Relaxed structures: amorphous Si52La22Y17Al9 oxide

A learned potential made each cell by melting and quenching, and DFT then relaxed it at 0 K.

A cell of the glass, with its volume free (Al4La8O65Si19Y6), relaxed in r2SCAN+rVV10:
102
Lattice="11.2759 0 0 0 11.2759 0 0 0 11.2759" pbc="T T T"
O 4.412 0.226 0.145
O 10.449 4.395 0.15
La 10.866 9.859 0.301
O 5.219 7.831 0.473
O 6.788 4.777 0.554
La 7.098 9.418 0.66
O 5.762 2.25 0.814
O 2.97 9.381 0.839
La 9.168 6.055 0.89
O 3.968 5.265 0.97
Si 2.368 5.309 1.235
Si 6.681 3.411 1.467
Si 4.289 8.609 1.553
O 11.039 0.142 1.818
O 8.139 2.754 1.813
O 1.717 6.626 1.812
O 10.27 8.071 1.851
O 7.471 7.504 1.968
O 5.261 9.816 2.057
O 2.092 4.04 2.229
Y 5.69 6.132 2.159
Y 4.369 0.525 2.442
O 4.001 7.59 2.752
Si 0.039 1.228 2.945
O 1.632 1.601 2.918
O 10.48 2.617 2.935
O 6.134 3.976 2.905
O 7.866 9.942 2.945
O 9.155 4.927 3.01
Si 9.027 3.315 3.057
Si 2.47 2.932 3.336
O 4.014 2.462 3.445
Si 10.462 7.931 3.452
Al 7.43 8.158 3.685
O 6.126 0.651 3.841
O 3.285 10.649 3.806
Y 2.113 7.352 3.889
O 11.241 6.607 4.011
O 0.229 9.089 3.958
O 6.422 6.747 4.164
Si 7.151 10.692 4.192
O 9.075 7.861 4.309
O 10.921 0.636 4.442
O 8.365 2.982 4.548
Y 5.928 2.746 4.74
O 2.074 3.442 4.825
O 6.483 9.333 4.915
Al 0.138 10.381 5.084
O 3.017 5.872 5.209
Si 3.237 10.103 5.299
La 9.612 5.596 5.353
O 3.429 8.499 5.357
O 8.053 11.249 5.415
Si 2.998 4.363 5.8
O 1.689 10.406 5.819
O 4.571 3.998 5.95
La 5.199 6.816 5.988
La 9.427 1.617 6.214
O 10.793 3.526 6.463
O 4.078 10.905 6.456
O 7.76 6.316 6.608
O 10.523 10.425 6.637
O 6.789 1.85 6.954
O 0.169 5.945 7.141
La 6.148 10.538 7.118
O 2.173 4.321 7.234
Si 0.514 4.355 7.396
O 5.097 8.429 7.737
O 7.988 4.003 7.766
Si 7.55 5.579 8.019
O 9.499 8.273 7.958
Si 9.876 9.845 8.004
Y 1.555 10.714 7.977
O 1.512 1.474 8.222
Si 7.239 2.66 8.296
O 2.284 8.554 8.258
O 8.476 10.649 8.323
O 6.014 5.665 8.432
Si 3.839 8.275 8.746
Y 1.367 6.588 8.947
O 8.522 1.804 8.958
O 0.351 4.28 9.024
O 10.968 10.137 9.141
O 8.608 6.102 9.173
O 3.601 6.763 9.317
Si 9.439 7.483 9.398
O 6.162 2.872 9.453
Si 8.13 0.363 9.649
O 4.137 9.562 9.73
O 6.492 0.281 9.751
Al 2.12 1.699 9.823
O 3.744 2.342 9.993
O 10.913 7.23 10.023
La 4.682 4.728 10.087
O 2.071 11.146 10.303
Al 5.291 1.572 10.494
Si 0.462 3.935 10.645
O 8.705 8.285 10.59
O 0.98 2.453 10.882
Si 3.377 10.395 10.889
O 1.748 5.007 10.957
O 8.83 11.094 10.962

A cell of the glass, with its volume free (Al3La8O65Si19Y7), relaxed in r2SCAN+rVV10:
102
Lattice="11.2604 0 0 0 11.2604 0 0 0 11.2604" pbc="T T T"
O 3.888 6.021 0
O 1.358 11.082 0.341
O 8.546 3.964 0.432
Si 2.346 6.181 0.437
O 8.227 0.095 0.56
O 5.496 2.151 0.619
Si 7.754 5.323 0.722
O 2.501 2.278 0.825
O 1.642 4.719 0.872
O 8.755 6.597 0.909
Si 5.318 0.596 1.03
O 3.785 0.051 1.242
Si 2.328 0.751 1.272
O 10.377 10.02 1.597
O 5.739 8.265 1.762
O 6.58 5.158 1.853
O 2.179 6.888 1.905
Si 9.071 10.964 1.92
O 9.62 1.182 2.216
O 5.961 0.517 2.498
O 1.588 0.68 2.683
Y 6.047 3.093 2.71
Al 0.503 10.519 2.672
O 1.579 9.185 2.976
O 8.207 10.318 3.116
O 8.048 3.118 3.16
Si 2.365 7.792 3.264
Y 5.296 9.792 3.322
Si 9.374 2.298 3.4
O 10.862 2.926 3.416
La 0.561 5.035 3.373
Y 5.841 6.637 3.441
O 4.488 4.771 3.516
O 3.896 8.013 3.694
O 2.162 3.503 4.282
O 9.896 5.359 4.342
O 1.406 7.052 4.35
O 11.202 10.866 4.274
O 4.606 2.352 4.354
O 6.82 8.634 4.37
Si 3.737 3.742 4.499
O 9.622 8.447 4.47
Si 8.299 9.316 4.475
O 9.207 1.557 4.834
O 7.226 5.775 4.794
Y 0.731 1.623 4.865
O 4.027 10.723 5.097
Y 0.364 8.965 5.226
Si 8.654 5.345 5.329
O 8.306 10.32 5.828
Al 8.237 0.791 6.017
O 4.006 4.046 6.11
O 8.409 3.973 6.239
O 11.204 3.047 6.303
Y 4.435 1.434 6.39
O 2.433 8.717 6.429
Si 3.675 9.739 6.356
O 9.088 6.361 6.637
O 4.821 6.637 6.55
O 6.7 1.267 6.803
O 2.24 1.763 6.79
O 5.137 9.176 6.801
O 0.562 10.97 6.894
Al 9.626 2.959 6.996
Si 4.23 5.26 7.193
O 10.718 8.432 7.169
O 9.217 1.259 7.424
O 3.285 10.868 7.521
Si 1.833 0.394 7.593
Si 10.245 6.946 7.616
O 0.361 6.132 7.693
Si 5.234 7.802 7.664
O 2.823 5.577 7.888
La 1.057 3.912 8.123
La 9.622 10.243 8.121
O 5.364 4.722 8.206
La 7.72 5.296 8.407
O 6.614 7.484 8.398
Si 6.598 1.578 8.456
O 9.86 3.784 8.549
Y 1.941 7.606 8.473
O 5.004 1.724 8.607
O 4.104 7.943 8.862
O 7.267 2.892 9.111
O 9.558 7.067 9.089
O 1.586 0.67 9.173
O 7.391 0.311 9.259
O 0.639 9.391 9.595
O 2.695 3.683 9.932
O 10.41 0.141 10.029
Si 0.694 10.927 10.121
La 4.959 3.842 10.291
O 8.034 9.234 10.311
La 9.358 2.352 10.392
O 0.308 2.973 10.601
O 6.81 5.628 10.625
O 1.361 6.902 10.626
Si 7.382 10.652 10.629
La 5.656 7.728 10.865
La 10.19 7.938 11.143
Si 1.723 3.376 11.179
O 5.844 10.725 11.184

A cell of the glass, with its volume free (Al3La9O65Si19Y6), relaxed in r2SCAN+rVV10:
102
Lattice="11.1625 0 0 0 11.1625 0 0 0 11.1625" pbc="T T T"
O 1.345 6.294 0.158
O 4.526 4.448 0.378
Y 2.725 0.573 0.53
O 7.621 8.236 0.498
O 9.581 6.152 0.565
Si 6.176 1.535 0.651
O 0.733 10.378 0.841
O 1.567 2.288 0.986
O 0.042 4.346 0.952
Si 6.117 8.654 0.96
Si 11.15 6.123 1.139
La 2.237 8.207 1.22
O 4.705 1.757 1.356
O 11.128 7.879 1.355
Y 7.68 6.28 1.679
O 5.91 9.988 1.739
O 7.279 1.227 1.76
Al 0.08 2.775 1.918
O 5.444 7.385 1.853
O 6.888 4.122 2.209
Si 11.136 10.631 2.226
O 2.73 4.845 2.341
O 3.32 10.341 2.346
O 10.807 1.033 2.442
O 9.419 3.122 2.39
O 9.623 9.962 2.405
Y 4.622 3.827 2.636
O 0.387 6.017 2.794
Si 8.207 3.907 3.128
O 7.965 7.84 3.228
Y 8.727 1.01 3.289
O 3.116 7.553 3.293
Si 1.501 4.954 3.371
Si 4.693 7.239 3.386
O 0.939 9.921 3.389
O 0.877 3.417 3.457
O 2.171 1.076 3.639
Si 8.761 9.149 3.647
Si 2.394 10.688 3.608
O 8.491 5.381 3.704
O 5.23 5.766 3.841
Y 5.499 10.413 3.818
O 7.736 10.324 4.08
O 7.867 2.877 4.391
O 5.471 8.289 4.365
Al 2.005 2.501 4.55
O 3.583 3.239 4.709
La 0.686 7.639 4.849
O 9.807 8.798 4.815
O 1.616 5.45 4.903
O 3.122 10.175 4.959
Y 7.043 6.656 5.11
O 9.847 0.826 5.309
O 5.835 0.775 5.361
O 0.905 2.33 5.93
Si 8.075 3.38 5.967
Si 10.527 1.918 6.247
O 9.716 3.395 6.221
O 7.146 4.662 6.184
O 0.85 9.596 6.299
Si 2.424 9.87 6.451
O 3.034 8.338 6.632
O 10.744 6.567 6.749
Si 6.627 0.812 6.755
La 4.635 3.878 6.834
O 5.311 6.712 6.847
O 7.555 2.168 6.867
O 8.152 7.423 6.859
La 9.616 10.004 7.029
La 0.937 4.558 7.186
O 7.477 10.704 7.204
O 2.99 5.713 7.344
Si 3.803 7.092 7.334
O 2.771 11.087 7.405
Si 9.454 6.83 7.694
O 10.474 1.363 7.777
O 2.812 2.952 7.897
O 5.56 1.283 7.953
Al 2.559 1.311 8.436
O 8.827 5.578 8.524
O 9.702 8.053 8.749
O 4.973 10.06 8.79
La 6.677 6.721 8.856
O 3.968 7.608 8.889
O 5.487 4.595 9.014
Si 5.19 0.444 9.282
O 0.319 4.299 9.28
Si 10.778 0.964 9.393
O 10.252 10.595 9.375
O 1.233 1.09 9.553
Si 4.222 8.98 9.725
O 3.78 1.11 9.753
La 9.428 4.082 10.322
O 9.994 1.887 10.43
O 6.132 0.397 10.591
Si 5.819 4.289 10.595
O 3.022 9.576 10.583
O 5.368 8.371 10.696
O 6.561 2.852 10.848
La 2.121 4.139 10.841
O 6.988 5.429 10.847
La 9.805 8.886 10.922

A cell of the glass, with its volume free (Al3La7O62Si19Y6), relaxed in r2SCAN+rVV10:
97
Lattice="11.0241 0 0 0 11.0241 0 0 0 11.0241" pbc="T T T"
Si 8.376 3.38 0.007
O 4.522 2.277 0.277
Si 5.544 3.527 0.373
O 9.797 9.506 0.422
O 9.321 2.083 0.492
Si 10.255 5.675 0.479
O 8.953 4.734 0.638
O 5.867 10.465 0.644
La 1.16 9.523 0.712
O 0.86 2.103 0.842
O 7.012 2.967 0.791
O 7.985 7.648 1.122
Si 3.697 5.403 1.427
O 4.267 6.883 1.366
Si 10.489 1.885 1.625
O 4.947 4.322 1.698
O 10.63 6.053 1.986
O 7.707 0.152 2.132
O 10.301 0.434 2.274
Si 6.106 10.767 2.253
O 2.682 4.808 2.538
Y 3.731 2.476 2.597
O 2.575 9.833 2.551
O 0.563 8.232 2.793
O 10.52 2.921 2.897
O 5.335 0.997 2.96
Y 9.211 7.597 3.079
O 5.986 9.441 3.146
O 1.906 1.758 3.296
Al 8.938 0.107 3.402
Si 1.77 8.962 3.619
La 1.16 5.901 3.85
Si 0.654 2.394 3.98
O 7.558 6.536 3.975
O 9.049 9.529 4.085
O 2.65 7.772 4.331
O 4.067 3.07 4.712
O 7.364 3.819 4.739
La 4.961 8.272 4.684
O 8.297 0.995 4.808
O 5.292 5.689 4.813
O 1.04 9.761 4.837
O 10.931 1.192 4.863
Si 6.928 5.37 4.851
O 10.245 6.812 4.945
O 0.771 3.614 5.022
La 6.012 1.657 5.294
Al 4.282 4.544 5.636
Si 0.695 0.011 5.688
O 4.407 10.452 5.706
Y 9.375 3.021 5.902
O 2.706 5.338 6.112
O 2.096 0.682 6.195
La 8.504 9.809 6.279
O 7.219 5.653 6.49
Si 10.191 6.434 6.518
O 6.686 8.249 6.509
O 9.84 4.907 6.759
O 10.772 10.632 6.943
Si 3.418 10.903 6.875
O 6.773 0.11 7.074
La 2.213 2.92 7.111
O 0.688 6.818 7.07
O 7.542 2.499 7.21
O 4.782 3.857 7.153
O 9.042 7.421 7.247
Si 7.4 7.061 7.322
O 10.954 2.294 7.408
Si 2.143 6.202 7.397
O 2.687 9.725 7.713
O 3.909 1.044 7.898
O 3.259 7.243 7.914
Si 7.426 1.149 8.126
Al 10.548 0.839 8.228
Y 6.588 4.345 8.328
O 1.94 5.036 8.544
O 8.871 0.509 8.594
O 6.842 6.613 8.757
Si 3.062 8.61 8.848
O 6.626 1.147 9.527
O 8.259 3.453 9.468
O 4.465 9.081 9.538
O 0.372 0.654 9.711
O 1.966 2.876 9.711
O 1.922 8.377 9.934
O 7.868 8.943 9.93
Y 4.611 0.377 10.034
Si 1.805 4.5 10.082
O 5.648 4.641 10.254
Si 1.483 1.505 10.503
O 9.94 6.987 10.553
O 0.372 4.82 10.705
La 5.888 7.58 10.812
O 2.593 0.418 10.874
Si 8.931 8.225 10.942
Y 8.083 11.012 10.933
O 2.991 5.032 10.996

A cell of the glass, with its volume free (Al4La8O65Si19Y6), relaxed in r2SCAN+rVV10:
102
Lattice="11.0888 0 0 0 11.0888 0 0 0 11.0888" pbc="T T T"
O 10.118 10.925 0.044
O 7.168 0.164 0.459
O 4.752 6.513 0.466
Si 1.537 7.081 0.491
O 6.974 2.84 0.826
Si 10.474 3.722 0.894
O 11.065 6.896 0.85
O 6.05 8.702 0.914
Y 8.407 9.531 0.923
O 9.276 4.814 1.016
O 9.999 2.177 1.059
Si 10.564 0.643 1.369
Si 6.555 1.381 1.359
La 6.796 4.917 1.533
O 4.971 1.116 1.561
Al 3.074 1.042 1.718
O 1.027 0.724 1.858
O 2.304 7.517 1.88
O 3.274 10.321 2.063
O 0.391 4.091 2.161
O 2.833 2.709 2.322
O 8.737 7.663 2.286
O 9.812 10.822 2.525
Y 10.215 6.176 2.824
O 7.195 1.193 2.887
Si 1.793 3.709 2.927
Y 4.862 8.793 2.884
O 2.427 5.174 3.276
O 7.182 9.338 3.332
La 1.015 9.93 3.309
O 8.271 5.233 3.416
Si 2.299 6.803 3.371
O 6.259 6.912 3.42
Si 7.648 7.77 3.517
O 6.118 3.6 3.696
O 0.857 7.323 3.962
O 3.657 7.256 4.044
Si 7.015 2.311 4.064
O 8.632 2.759 4.258
O 1.4 3.108 4.424
O 2.826 0.818 4.513
Si 8.811 4.337 4.627
O 4.681 9.821 4.74
O 10.332 4.879 4.76
La 8.406 10.719 4.802
O 8.497 7.562 4.9
La 4.992 5.291 5.02
O 10.547 9.742 5.037
Si 2.537 2.235 5.27
O 6.683 1.456 5.382
Si 3.457 10.619 5.392
O 2.165 9.621 5.469
O 3.791 3.156 5.612
O 8.03 4.517 6.043
Y 0.516 8.312 6.256
Y 0.523 4.241 6.388
O 1.662 6.109 6.4
O 7.186 9.474 6.429
Al 8.056 7.971 6.55
O 1.574 2.002 6.585
O 4.221 6.776 6.743
O 4.062 0.085 6.776
O 5.717 4.481 7.175
La 5.423 2.04 7.316
O 6.819 6.952 7.253
La 5.099 8.952 7.32
O 9.943 3.503 7.541
Si 8.382 3.828 7.508
Si 2.808 6.546 7.463
O 9.561 8.172 7.45
O 2.337 8.068 7.873
O 7.665 2.477 7.995
Si 6.412 5.614 8.102
Si 1.658 2.157 8.248
O 1.364 3.749 8.354
O 9.117 10.644 8.397
O 3.23 2.147 8.624
O 7.942 5.044 8.578
O 0.385 9.39 8.559
Si 9.813 9.247 8.719
O 2.904 5.667 8.804
O 0.593 1.248 8.949
O 0.086 6.192 8.959
Si 1.894 9.064 9.13
O 3.085 10.096 9.177
La 9.494 1.495 9.442
O 5.504 5.897 9.376
Al 1.189 5.002 9.577
O 5.567 8.479 9.58
O 5.298 1.415 9.714
Si 3.938 2.222 10.129
O 9.298 8.527 10.079
Y 9.481 6.291 10.232
Al 3.973 5.46 10.284
O 0.027 3.963 10.549
O 4.121 3.747 10.58
O 1.811 8.292 10.553
Si 5.928 7.469 10.837
La 4.706 10.454 10.836
O 3.002 1.287 11.049
O 7.375 6.718 10.996
O 2.162 5.667 11.05

A cell of the glass, with its volume free (Al3La8O65Si19Y7), relaxed in r2SCAN+rVV10:
102
Lattice="11.1645 0 0 0 11.1645 0 0 0 11.1645" pbc="T T T"
O 1.24 1.005 0.032
O 10.472 4.589 0.132
O 2.303 5.818 0.24
O 5.322 10.199 0.253
Si 9.018 0.483 0.432
O 3.87 1.239 0.633
O 9.642 1.946 0.591
O 10.143 10.499 0.639
O 7.693 4.198 0.676
Si 7.755 5.769 0.992
Y 4.331 6.245 1.095
O 10.36 7.762 1.214
Si 4.384 10.977 1.296
O 7.844 0.074 1.441
Y 0.567 5.903 1.437
O 3.076 9.959 1.464
O 6.465 6.444 1.616
O 4.924 4.235 1.886
La 0.732 10.569 2.047
Y 9.301 3.516 2.07
O 8.924 5.847 2.191
O 0.444 3.87 2.521
O 2.096 7.607 2.471
O 4.667 8.087 2.454
Si 9.556 7.393 2.607
O 5.056 0.147 2.706
O 8.259 8.335 2.731
Si 3.236 8.761 2.677
O 7.158 2.511 2.839
O 1.562 1.318 2.911
Al 5.792 3.591 3.282
Y 7.168 0.365 3.469
Si 0.852 2.647 3.524
O 10.708 7.002 3.644
Y 6.409 7.348 3.661
O 10.364 2.114 3.853
O 2.805 9.612 3.969
O 6.55 4.971 4.187
O 4.61 2.939 4.381
O 0.034 10.058 4.375
O 9.044 4.179 4.476
La 3.55 0.958 4.735
O 1.73 3.003 4.797
La 1.27 7.879 4.939
Si 9.484 2.723 5.111
O 4.109 6.713 5.054
O 8.602 10.233 5.138
Si 7.852 5.143 5.154
O 8.027 6.734 5.226
O 5.713 8.759 5.214
O 5.958 0.457 5.374
O 8.206 1.745 5.412
Si 10.15 10.248 5.589
La 3.388 4.475 5.805
Si 4.54 7.939 6.041
O 1.303 5.829 6.28
Si 6.984 1.137 6.384
O 10.413 2.889 6.389
O 3.111 8.57 6.544
O 10.433 8.848 6.54
O 10.475 0.311 6.642
O 7.808 4.412 6.621
La 7.613 8.59 6.906
O 3.364 2.448 6.951
O 2.712 11.147 6.987
O 6.295 2.356 7.144
O 5.264 4.809 7.275
O 5.356 7.684 7.423
Si 10.658 1.697 7.491
Si 6.534 3.876 7.533
O 7.501 0.136 7.587
Si 2.598 1.374 7.818
Si 1.052 5.676 7.873
Al 2.722 9.623 7.892
O 1.016 1.739 8.103
O 7.81 6.795 8.221
Si 10.891 8.568 8.151
O 0.019 6.937 8.277
O 1.1 9.322 8.419
O 2.55 5.583 8.533
O 0.24 4.451 8.561
O 9.767 2.092 8.762
Y 5.812 6.267 8.95
O 9.591 8.878 9.019
O 6.988 4.125 9.074
La 9.194 5.22 9.079
Si 7.107 0.135 9.197
O 3.838 9.589 9.204
O 3.206 1.094 9.298
O 6.555 9.7 9.306
O 6.13 1.24 9.719
O 8.46 0.082 10.098
Al 2.878 4.841 10.083
Si 5.11 9.273 10.082
Y 0.045 2.778 10.278
O 4.616 4.947 10.37
O 2.409 3.187 10.512
O 5.206 7.73 10.538
Si 2.656 1.573 10.737
O 8.147 6.55 10.814
La 5.807 3.025 11.125
La 8.543 8.829 11.086
